Relaxed structures from a DFT study of the reaction CH3CH2OH* + F* → CH3CH2O* + HF* on Mo(110) precovered with 10.7 F per nm²

They can include metastable forms and reference structures, such as a clean host or a free molecule. Learned potentials proposed many of the starting structures, and made any amorphous part.

A slab (F12Mo64), relaxed in rev-vdW-DF2 with the first 32 atoms held:
76
Lattice="10.9074 0 0 -3.6358 10.2836 0 0 0 25" pbc="T T F"
Mo 0 0 6
Mo 2.727 0 6
Mo 5.454 0 6
Mo 8.181 0 6
Mo -0.909 2.571 6
Mo 1.818 2.571 6
Mo 4.545 2.571 6
Mo 7.272 2.571 6
Mo -1.818 5.142 6
Mo 0.909 5.142 6
Mo 3.636 5.142 6
Mo 6.363 5.142 6
Mo -2.727 7.713 6
Mo 0 7.713 6
Mo 2.727 7.713 6
Mo 5.454 7.713 6
Mo 0.909 1.285 8.226
Mo 3.636 1.285 8.226
Mo 6.363 1.285 8.226
Mo 9.089 1.285 8.226
Mo 0 3.856 8.226
Mo 2.727 3.856 8.226
Mo 5.454 3.856 8.226
Mo 8.181 3.856 8.226
Mo -0.909 6.427 8.226
Mo 1.818 6.427 8.226
Mo 4.545 6.427 8.226
Mo 7.272 6.427 8.226
Mo -1.818 8.998 8.226
Mo 0.909 8.998 8.226
Mo 3.636 8.998 8.226
Mo 6.363 8.998 8.226
Mo -0.911 2.578 10.436
Mo 1.822 2.587 10.443
Mo 4.564 2.572 10.418
Mo -2.718 7.708 10.398
Mo 2.753 7.703 10.439
Mo 5.456 0 10.471
Mo 7.273 2.568 10.456
Mo -1.796 5.117 10.502
Mo 0.923 5.133 10.506
Mo 6.369 5.123 10.477
Mo 3.628 5.157 10.475
Mo 0.016 7.71 10.474
Mo 5.477 7.708 10.496
Mo -3.611 10.27 10.488
Mo -0.892 10.277 10.494
Mo 4.557 10.278 10.479
Mo -1 6.455 12.547
Mo 9.083 1.217 12.584
Mo 0.821 1.301 12.589
Mo 3.619 1.34 12.618
Mo 6.394 1.288 12.642
Mo 2.828 3.693 12.628
Mo 5.422 3.902 12.618
Mo 7.332 6.383 12.624
Mo 3.637 9.024 12.621
Mo 8.288 3.758 12.676
Mo 4.503 6.34 12.722
Mo 1.858 6.51 12.692
Mo 1.087 8.849 12.681
Mo 6.589 8.839 12.666
Mo -1.767 8.894 12.686
Mo 0.03 3.703 12.782
F 2.135 0.5 14.025
F 0.321 5.771 14.025
F 10.32 0.335 14.081
F 7.636 0.418 14.103
F 4.877 0.527 14.08
F 6.626 3.008 14.108
F 5.941 5.612 14.137
F 4.956 8.178 14.052
F -0.338 8.53 14.232
F 1.59 3.591 14.291
F 3.11 6.169 14.321
F 9.541 3.677 14.37
